Relaxed surfaces of Ba2MgNbO6 (Fm-3m)

Miller indices refer to the conventional cell with roughly a = 8.2 Å. A slab's termination, or an adsorbate's site, needn't be the most stable one. Unless it was free, the lattice is the bulk crystal's, which may come from another functional.

A (311) slab (10 Ba, 5 Mg, 5 Nb and 30 O atoms, net moment 2.8 μB), relaxed in r2SCAN with the first 16 atoms held:
50
Lattice="5.7967 0 0 -2.8984 9.6128 0 0 0 28.1414" pbc="T T F"
Nb 0 5.243 12.226
Ba 0 1.748 12.843
O -1.409 6.518 12.826
O 1.409 6.518 12.826
O 2.898 1.723 12.895
Mg 2.898 7.865 13.461
O 0 4.394 14.028
Ba 2.898 4.369 14.079
O -1.409 9.212 14.097
O 1.409 9.212 14.097
Nb 2.898 0.874 14.697
O 1.49 2.148 15.298
O 4.307 2.148 15.298
Ba 0 6.991 15.315
O 2.898 6.967 15.367
Mg 0 3.496 15.933
Ba 2.917 0.977 8.036
O -0.013 1.119 8
O -1.554 8.35 8.905
O 1.432 8.461 8.912
O 3.083 3.378 9.045
Mg -0.015 7.323 8.959
Ba 0.039 3.388 9.339
Nb 0.023 0.006 9.581
O 1.417 1.235 10.315
O 4.33 1.343 10.286
O 0.007 5.999 10.257
Ba 2.907 6.115 10.555
Mg 2.893 2.629 11.06
O 2.823 8.766 11.412
O 1.413 3.995 11.572
O 4.395 3.997 11.61
Ba 0.006 8.856 11.752
Ba 2.893 9.594 16.362
O 2.879 0.032 16.503
O -1.445 4.873 16.647
O 1.516 4.777 16.692
Nb 2.938 6.256 17.18
Ba 2.929 2.612 17.605
O 1.431 7.362 17.767
O -1.466 7.342 17.926
O -0.008 2.604 18.073
Mg 0.016 8.769 18.25
O 2.596 4.988 18.773
Ba -0.004 5.265 18.884
O 4.336 0.42 19.112
O 1.518 0.462 19.119
Nb 0.014 1.387 19.52
O -0.057 3.034 20.834
O -0.002 1.857 21.539

A (311) slab (10 Ba, 5 Mg, 5 Nb and 30 O atoms, net moment 4.9 μB), relaxed in r2SCAN with the first 20 atoms held:
50
Lattice="5.7967 0 0 -2.8984 9.6128 0 0 0 27.5924" pbc="T T F"
Nb 0 0 11.608
O 1.409 1.274 12.208
O 4.388 1.274 12.208
Ba 2.898 6.117 12.226
O 0 6.093 12.277
Mg 2.898 2.622 12.843
O 2.898 8.763 13.41
O 1.409 3.969 13.479
O 4.388 3.969 13.479
Ba 0 8.739 13.461
Nb 0 5.243 14.079
Ba 0 1.748 14.697
O 2.898 1.723 14.749
O -1.409 6.518 14.68
O 1.409 6.518 14.68
Mg 2.898 7.865 15.315
O 0 4.394 15.881
Ba 2.898 4.369 15.933
O -1.409 9.212 15.95
O 1.409 9.212 15.95
Mg 0 2.213 8.331
O 1.591 3.134 8.45
O 4.206 3.134 8.45
O 0 8.142 8.534
Ba 2.898 7.804 8.734
Nb 2.898 4.278 9.296
O 0 0.801 9.622
O -1.556 5.675 9.612
O 1.556 5.675 9.612
Ba 2.898 0.856 9.884
Mg 0 6.936 10.326
O -1.502 8.356 10.934
O 1.502 8.356 10.934
O 2.898 3.51 10.98
Ba 0 3.57 11.17
Nb 2.898 0.821 16.469
O 2.898 6.913 17.129
O 1.49 2.197 17.153
O 4.307 2.197 17.153
Ba 0 7.015 17.263
Mg 0 3.561 17.827
O 2.898 0.248 18.364
Ba 2.898 9.554 18.462
O 1.51 4.794 18.562
O 4.287 4.794 18.562
Nb 2.898 6.124 18.816
O 0 2.331 19.539
Ba 2.898 2.63 19.455
O -1.752 7.409 19.687
O 1.752 7.409 19.687

A (210) slab (12 Ba, 6 Mg, 6 Nb and 36 O atoms, net moment 5.9 μB), relaxed in r2SCAN:
60
Lattice="8.1978 0 0 -4.0989 9.1654 0 0 0 26.7985" pbc="T T F"
O 7.545 0.52 7.206
Ba 6.185 2.755 8.071
O -2.11 8.997 8.633
O 1.907 9.099 8.756
Nb 0.131 0.16 8.866
O -0.366 4.615 8.893
O 4.184 4.727 8.951
Mg 3.952 0.143 9.065
O 4.128 1.945 9.698
O -0.007 1.749 9.769
Ba 1.943 6.354 9.76
Ba -2.092 6.394 9.891
O 3.979 8.048 10.279
Nb 3.981 3.711 10.524
O 6.147 3.665 10.592
O -0.024 8.196 10.642
Mg 0.026 3.663 10.712
O 2.087 3.73 10.704
Ba 6.124 0.935 11.626
O 4.113 5.425 11.608
O 0 5.563 11.619
Ba 2.087 0.987 11.698
O 4.157 2.769 12.402
O 1.983 7.356 12.424
O 0.014 2.683 12.542
Nb 0.004 7.32 12.496
Mg 4.064 7.301 12.486
O -2.013 7.384 12.454
O -0.012 0.027 13.399
Ba 2.06 4.612 13.439
Ba 6.138 4.554 13.36
O 0.012 9.138 13.4
Nb -0.004 1.846 14.302
O 2.013 1.781 14.344
Mg 4.134 1.864 14.312
O -0.014 6.483 14.257
O 6.215 1.81 14.375
O 4.041 6.397 14.397
Ba -2.087 8.179 15.1
O 0 3.602 15.18
O 4.084 3.74 15.19
Ba 2.073 8.231 15.173
O -2.087 5.436 16.095
Mg -0.026 5.503 16.086
O 0.024 0.969 16.157
O 2.051 5.5 16.207
Nb 4.217 5.455 16.274
O 4.219 1.117 16.52
Ba 2.092 2.771 16.908
Ba 6.254 2.812 17.038
O 0.007 7.417 17.03
O 4.07 7.22 17.1
Mg -3.952 9.023 17.733
O 4.013 4.438 17.847
O 0.366 4.551 17.905
Nb -0.131 9.005 17.932
O 6.291 0.067 18.042
O 2.11 0.168 18.165
Ba 2.013 6.41 18.727
O 0.652 8.645 19.592

A (100) slab (6 Ba, 3 Mg, 3 Nb and 18 O atoms, net moment 3 μB), relaxed in r2SCAN with the first 10 atoms held:
30
Lattice="5.7967 0 0 0 5.7967 0 0 0 26.1044" pbc="T T F"
Nb 0 0 11.999
O 1.409 1.409 11.999
O 4.388 1.409 11.999
Mg 2.898 2.898 11.999
O 1.409 4.388 11.999
O 4.388 4.388 11.999
O 0 0 13.991
Ba 2.898 0 14.048
Ba 0 2.898 14.048
O 2.898 2.898 14.105
O 1.515 1.515 7.845
O 4.282 1.515 7.845
O 1.515 4.282 7.845
O 4.282 4.282 7.845
Mg 0 0 7.947
Nb 2.898 2.898 8.039
O 2.898 2.898 9.895
O 0 0 9.99
Ba 2.898 0 9.978
Ba 0 2.898 9.978
Mg 0 0 16.068
O 1.486 1.486 16.135
O 4.311 1.486 16.135
Nb 2.898 2.898 16.103
O 1.486 4.311 16.135
O 4.311 4.311 16.135
Ba 2.898 0 17.963
Ba 0 2.898 17.963
O 2.898 2.898 18.1
O 0 0 18.2

A (211) slab (14 Ba, 7 Mg, 7 Nb and 42 O atoms, net moment 6.9 μB), relaxed in r2SCAN:
70
Lattice="5.7967 0 0 0 14.199 0 0 0 27.5602" pbc="T T F"
O 2.925 8.436 7.557
O 3.523 1.145 7.812
Ba 2.994 6 8.681
Ba 3.013 13.038 8.815
O 5.709 6.15 8.93
Mg 2.987 2.532 9.032
Nb 3.019 9.474 9.027
O 0.368 13.237 8.988
O 4.457 10.622 9.32
O 1.441 3.618 9.464
O 1.544 10.489 9.506
O 4.383 3.737 9.572
Nb 0.1 4.807 10.206
O 2.929 1.137 10.382
Ba 0.012 1.221 10.406
O 3.119 8.162 10.365
Mg 0.068 11.764 10.391
Ba 0.129 8.241 10.626
O 1.567 5.864 11.134
O 4.282 13.02 11.242
O 1.509 13.052 11.19
O 4.56 5.764 11.445
O 0.011 3.648 12.046
Nb 2.937 0.032 12.082
Ba 2.929 3.61 12.149
O 0.043 10.578 12.119
Mg 2.963 7.027 12.171
Ba 2.951 10.714 12.246
O 1.483 1.212 12.807
O 4.323 1.165 12.864
O 1.479 8.306 12.961
O 4.447 8.285 12.987
Ba 0.058 13.024 13.706
O 2.861 13.085 13.675
Mg 0.006 2.366 13.78
Nb 0.049 9.466 13.78
O 2.861 5.847 13.886
Ba 0.058 5.908 13.855
O 1.479 10.626 14.599
O 4.447 10.647 14.573
O 4.323 3.568 14.697
O 1.483 3.521 14.753
Ba 2.951 8.218 15.315
Ba 2.929 1.123 15.411
O 0.043 8.354 15.441
Mg 2.963 11.905 15.39
O 0.011 1.085 15.514
Nb 2.937 4.701 15.478
O 4.56 13.168 16.115
O 4.282 5.912 16.318
O 1.509 5.88 16.371
O 1.567 13.068 16.426
Ba 0.129 10.691 16.934
Ba 0.012 3.512 17.155
O 2.929 3.596 17.179
Mg 0.068 7.168 17.17
O 3.119 10.77 17.196
Nb 0.1 14.125 17.354
O 4.383 0.996 17.988
O 1.441 1.115 18.096
O 1.544 8.443 18.054
O 4.457 8.31 18.24
Mg 2.987 2.201 18.528
Nb 3.019 9.458 18.534
O 0.368 5.695 18.572
O 5.709 12.782 18.63
Ba 3.013 5.894 18.745
Ba 2.994 12.932 18.88
O 3.523 3.588 19.749
O 2.925 10.496 20.004

A (100) slab (12 Ba, 6 Mg, 6 Nb and 36 O atoms, net moment 5.8 μB), relaxed in r2SCAN:
60
Lattice="5.7967 0 0 0 11.5934 0 0 0 28.2109" pbc="T T F"
O 2.898 8.799 7.938
Ba 0 8.481 8.005
O 0 10.971 8.114
Ba 2.898 11.419 8.131
O 1.642 1.453 9.813
O 4.155 1.453 9.813
O 1.418 7.174 9.835
O 4.378 7.174 9.835
Nb 2.898 8.352 9.801
O 1.46 10.058 9.932
O 4.337 10.058 9.932
Mg 0 0.033 10.034
O 1.472 4.231 10.015
O 4.324 4.231 10.015
Nb 2.898 3.025 10.203
Mg 0 5.643 10.182
O 2.898 8.715 11.768
O 2.898 2.869 12.039
O 0 0.043 12.069
Ba 0 2.894 12.146
O 0 5.814 12.148
Ba 0 8.681 12.063
Ba 2.898 11.519 12.085
Ba 2.898 5.825 12.181
O 1.413 1.402 14.105
O 4.384 1.402 14.105
Mg 2.898 2.898 14.105
O 1.413 4.395 14.106
O 4.384 4.395 14.106
Nb 0 5.805 14.141
O 1.424 7.226 14.133
O 4.373 7.226 14.133
Mg 2.898 8.695 14.105
O 1.424 10.164 14.078
O 4.373 10.164 14.078
Nb 0 11.586 14.07
Ba 2.898 11.565 16.03
Ba 0 2.903 16.065
O 0 5.754 16.142
Ba 2.898 5.871 16.126
Ba 0 8.709 16.148
O 0 11.576 16.063
O 2.898 2.928 16.172
O 2.898 8.675 16.443
Mg 0 0.154 18.029
Nb 2.898 2.772 18.008
O 1.472 1.566 18.196
O 4.324 1.566 18.196
Mg 0 5.763 18.176
O 1.46 7.333 18.279
O 4.337 7.333 18.279
O 1.642 4.344 18.398
O 4.155 4.344 18.398
Nb 2.898 9.038 18.41
O 1.418 10.216 18.375
O 4.378 10.216 18.375
Ba 2.898 5.972 20.08
O 0 6.419 20.097
Ba 0 8.909 20.206
O 2.898 8.591 20.273
